Relaxed surfaces of Cu3Hf8Te6Y2SrCa3 (I4/mmm)

Miller indices refer to the conventional cell with roughly a = 4.5 Å, c = 118.6 Å. A slab's termination, or an adsorbate's site, needn't be the most stable one. Unless it was free, the lattice is the bulk crystal's, which may come from another functional.

A (001) slab (6 Ca, 6 Cu, 16 Hf, 2 Sr, 12 Te and 4 Y atoms), relaxed in r2SCAN:
46
Lattice="4.4591 0 0 0 4.4591 0 0 0 71.5033" pbc="T T F"
Te 2.23 2.23 7.626
Ca 0 0 7.826
Te 0 0 10.934
Ca 2.23 2.23 10.864
Te 2.23 2.23 14.173
Sr 0 0 14.272
Ca 2.23 2.23 17.404
Te 0 0 17.618
Te 2.23 2.23 20.495
Y 0 0 20.898
Y 2.23 2.23 23.51
Te 0 0 24.031
Hf 2.23 0 26.324
Hf 0 2.23 26.324
Hf 0 0 28.429
Hf 2.23 2.23 28.438
Cu 2.23 0 30.154
Cu 0 2.23 30.154
Hf 0 0 31.907
Hf 2.23 2.23 31.91
Hf 2.23 0 34.012
Hf 0 2.23 34.012
Cu 0 0 35.752
Cu 2.23 2.23 35.752
Hf 2.23 0 37.492
Hf 0 2.23 37.492
Hf 0 0 39.596
Hf 2.23 2.23 39.594
Cu 2.23 0 41.349
Cu 0 2.23 41.349
Hf 0 0 43.074
Hf 2.23 2.23 43.065
Hf 2.23 0 45.179
Hf 0 2.23 45.179
Te 0 0 47.472
Y 2.23 2.23 47.994
Y 0 0 50.606
Te 2.23 2.23 51.009
Te 0 0 53.886
Ca 2.23 2.23 54.1
Sr 0 0 57.231
Te 2.23 2.23 57.331
Te 0 0 60.569
Ca 2.23 2.23 60.64
Ca 0 0 63.677
Te 2.23 2.23 63.877

A (001) slab with Ca2Te2 beyond the crystal's formula (8 Ca, 6 Cu, 16 Hf, 2 Sr, 14 Te and 4 Y atoms), relaxed in r2SCAN:
50
Lattice="4.4591 0 0 0 4.4591 0 0 0 77.9067" pbc="T T F"
Te 0 0 7.626
Ca 2.23 2.23 7.834
Ca 0 0 10.863
Te 2.23 2.23 10.947
Te 0 0 14.095
Ca 2.23 2.23 14.136
Sr 0 0 17.45
Te 2.23 2.23 17.396
Ca 2.23 2.23 20.614
Te 0 0 20.814
Te 2.23 2.23 23.7
Y 0 0 24.097
Y 2.23 2.23 26.714
Te 0 0 27.232
Hf 2.23 0 29.526
Hf 0 2.23 29.526
Hf 0 0 31.631
Hf 2.23 2.23 31.641
Cu 2.23 0 33.356
Cu 0 2.23 33.356
Hf 0 0 35.109
Hf 2.23 2.23 35.111
Hf 2.23 0 37.214
Hf 0 2.23 37.214
Cu 0 0 38.953
Cu 2.23 2.23 38.953
Hf 2.23 0 40.693
Hf 0 2.23 40.693
Hf 0 0 42.798
Hf 2.23 2.23 42.795
Cu 2.23 0 44.55
Cu 0 2.23 44.55
Hf 0 0 46.275
Hf 2.23 2.23 46.266
Hf 2.23 0 48.38
Hf 0 2.23 48.38
Te 0 0 50.675
Y 2.23 2.23 51.193
Y 0 0 53.81
Te 2.23 2.23 54.207
Te 0 0 57.092
Ca 2.23 2.23 57.293
Sr 0 0 60.457
Te 2.23 2.23 60.51
Te 0 0 63.812
Ca 2.23 2.23 63.77
Ca 0 0 67.044
Te 2.23 2.23 66.959
Ca 2.23 2.23 70.072
Te 0 0 70.28

A (001) slab with Ca4Te4 beyond the crystal's formula (10 Ca, 6 Cu, 16 Hf, 2 Sr, 16 Te and 4 Y atoms), relaxed in r2SCAN:
54
Lattice="4.4591 0 0 0 4.4591 0 0 0 84.3103" pbc="T T F"
Te 0 0 7.62
Ca 2.23 2.23 7.825
Ca 0 0 10.86
Te 2.23 2.23 10.936
Te 0 0 14.099
Ca 2.23 2.23 14.122
Ca 0 0 17.306
Te 2.23 2.23 17.309
Te 0 0 20.586
Sr 2.23 2.23 20.655
Ca 0 0 23.808
Te 2.23 2.23 24.015
Te 0 0 26.897
Y 2.23 2.23 27.295
Y 0 0 29.912
Te 2.23 2.23 30.431
Hf 2.23 0 32.726
Hf 0 2.23 32.726
Hf 0 0 34.841
Hf 2.23 2.23 34.832
Cu 2.23 0 36.557
Cu 0 2.23 36.557
Hf 0 0 38.312
Hf 2.23 2.23 38.31
Hf 2.23 0 40.415
Hf 0 2.23 40.415
Cu 0 0 42.155
Cu 2.23 2.23 42.155
Hf 2.23 0 43.895
Hf 0 2.23 43.895
Hf 0 0 45.998
Hf 2.23 2.23 46
Cu 2.23 0 47.753
Cu 0 2.23 47.753
Hf 0 0 49.47
Hf 2.23 2.23 49.479
Hf 2.23 0 51.584
Hf 0 2.23 51.584
Te 2.23 2.23 53.879
Y 0 0 54.398
Y 2.23 2.23 57.015
Te 0 0 57.414
Te 2.23 2.23 60.295
Ca 0 0 60.503
Te 0 0 63.724
Sr 2.23 2.23 63.655
Ca 0 0 67.004
Te 2.23 2.23 67.001
Te 0 0 70.211
Ca 2.23 2.23 70.188
Te 2.23 2.23 73.374
Ca 0 0 73.451
Ca 2.23 2.23 76.485
Te 0 0 76.69

A (001) slab with Ca4Sr2Te6 beyond the crystal's formula (10 Ca, 6 Cu, 16 Hf, 4 Sr, 18 Te and 4 Y atoms), relaxed in r2SCAN:
58
Lattice="4.4591 0 0 0 4.4591 0 0 0 90.9857" pbc="T T F"
Te 2.23 2.23 7.688
Sr 0 0 7.827
Ca 2.23 2.23 10.999
Te 0 0 11.086
Te 2.23 2.23 14.232
Ca 0 0 14.267
Ca 2.23 2.23 17.439
Te 0 0 17.459
Te 2.23 2.23 20.642
Ca 0 0 20.656
Te 0 0 23.928
Sr 2.23 2.23 23.989
Ca 0 0 27.147
Te 2.23 2.23 27.352
Te 0 0 30.235
Y 2.23 2.23 30.634
Y 0 0 33.25
Te 2.23 2.23 33.769
Hf 2.23 0 36.064
Hf 0 2.23 36.064
Hf 0 0 38.178
Hf 2.23 2.23 38.169
Cu 2.23 0 39.895
Cu 0 2.23 39.895
Hf 2.23 2.23 41.648
Hf 0 0 41.65
Hf 2.23 0 43.753
Hf 0 2.23 43.753
Cu 0 0 45.493
Cu 2.23 2.23 45.493
Hf 2.23 0 47.233
Hf 0 2.23 47.233
Hf 0 0 49.335
Hf 2.23 2.23 49.338
Cu 2.23 0 51.091
Cu 0 2.23 51.091
Hf 0 0 52.807
Hf 2.23 2.23 52.817
Hf 2.23 0 54.922
Hf 0 2.23 54.922
Te 2.23 2.23 57.217
Y 0 0 57.736
Y 2.23 2.23 60.352
Te 0 0 60.75
Te 2.23 2.23 63.634
Ca 0 0 63.838
Sr 2.23 2.23 66.997
Te 0 0 67.058
Ca 0 0 70.329
Te 2.23 2.23 70.344
Te 0 0 73.527
Ca 2.23 2.23 73.547
Ca 0 0 76.719
Te 2.23 2.23 76.753
Te 0 0 79.9
Ca 2.23 2.23 79.986
Sr 0 0 83.159
Te 2.23 2.23 83.298

A (001) slab with Ca6Sr2Te12Y4 beyond the crystal's formula (12 Ca, 6 Cu, 16 Hf, 4 Sr, 24 Te and 8 Y atoms), relaxed in r2SCAN:
70
Lattice="4.4591 0 0 0 4.4591 0 0 0 110.5448" pbc="T T F"
Te 0 0 7.711
Y 2.23 2.23 8.28
Y 0 0 10.853
Te 2.23 2.23 11.237
Te 0 0 14.127
Ca 2.23 2.23 14.333
Sr 0 0 17.488
Te 2.23 2.23 17.547
Te 0 0 20.832
Ca 2.23 2.23 20.824
Ca 0 0 24.033
Te 2.23 2.23 24.022
Te 0 0 27.232
Ca 2.23 2.23 27.227
Ca 0 0 30.436
Te 2.23 2.23 30.423
Te 0 0 33.705
Sr 2.23 2.23 33.773
Ca 0 0 36.929
Te 2.23 2.23 37.131
Te 0 0 40.015
Y 2.23 2.23 40.415
Y 0 0 43.03
Te 2.23 2.23 43.55
Hf 2.23 0 45.844
Hf 0 2.23 45.844
Hf 2.23 2.23 47.949
Hf 0 0 47.958
Cu 2.23 0 49.674
Cu 0 2.23 49.674
Hf 0 0 51.43
Hf 2.23 2.23 51.427
Hf 2.23 0 53.532
Hf 0 2.23 53.532
Cu 0 0 55.272
Cu 2.23 2.23 55.272
Hf 2.23 0 57.012
Hf 0 2.23 57.012
Hf 0 0 59.115
Hf 2.23 2.23 59.117
Cu 2.23 0 60.87
Cu 0 2.23 60.87
Hf 0 0 62.586
Hf 2.23 2.23 62.596
Hf 2.23 0 64.701
Hf 0 2.23 64.701
Te 2.23 2.23 66.995
Y 0 0 67.515
Y 2.23 2.23 70.13
Te 0 0 70.529
Te 2.23 2.23 73.413
Ca 0 0 73.616
Te 0 0 76.84
Sr 2.23 2.23 76.772
Ca 0 0 80.109
Te 2.23 2.23 80.122
Te 0 0 83.312
Ca 2.23 2.23 83.318
Ca 0 0 86.512
Te 2.23 2.23 86.523
Te 0 0 89.712
Ca 2.23 2.23 89.721
Te 2.23 2.23 92.998
Sr 0 0 93.056
Ca 2.23 2.23 96.212
Te 0 0 96.418
Te 2.23 2.23 99.308
Y 0 0 99.691
Y 2.23 2.23 102.265
Te 0 0 102.833

A (001) slab with Ca6Sr2Te8 beyond the crystal's formula (12 Ca, 6 Cu, 16 Hf, 4 Sr, 20 Te and 4 Y atoms), relaxed in r2SCAN:
62
Lattice="4.4591 0 0 0 4.4591 0 0 0 97.701" pbc="T T F"
Te 0 0 7.697
Ca 2.23 2.23 7.957
Sr 0 0 11.069
Te 2.23 2.23 11.151
Te 0 0 14.429
Ca 2.23 2.23 14.416
Ca 0 0 17.623
Te 2.23 2.23 17.62
Te 0 0 20.829
Ca 2.23 2.23 20.818
Ca 0 0 24.025
Te 2.23 2.23 24.018
Te 0 0 27.301
Sr 2.23 2.23 27.36
Ca 0 0 30.516
Te 2.23 2.23 30.724
Te 0 0 33.604
Y 2.23 2.23 34
Y 0 0 36.615
Te 2.23 2.23 37.133
Hf 2.23 0 39.427
Hf 0 2.23 39.427
Hf 0 0 41.54
Hf 2.23 2.23 41.531
Cu 2.23 0 43.255
Cu 0 2.23 43.255
Hf 0 0 45.01
Hf 2.23 2.23 45.007
Hf 2.23 0 47.111
Hf 0 2.23 47.111
Cu 0 0 48.85
Cu 2.23 2.23 48.85
Hf 2.23 0 50.59
Hf 0 2.23 50.59
Hf 0 0 52.691
Hf 2.23 2.23 52.694
Cu 2.23 0 54.446
Cu 0 2.23 54.446
Hf 0 0 56.161
Hf 2.23 2.23 56.17
Hf 2.23 0 58.274
Hf 0 2.23 58.274
Te 2.23 2.23 60.568
Y 0 0 61.086
Y 2.23 2.23 63.701
Te 0 0 64.097
Te 2.23 2.23 66.977
Ca 0 0 67.185
Sr 2.23 2.23 70.341
Te 0 0 70.4
Ca 0 0 73.676
Te 2.23 2.23 73.683
Te 0 0 76.872
Ca 2.23 2.23 76.883
Ca 0 0 80.078
Te 2.23 2.23 80.081
Te 0 0 83.272
Ca 2.23 2.23 83.285
Te 2.23 2.23 86.55
Sr 0 0 86.632
Ca 2.23 2.23 89.744
Te 0 0 90.004
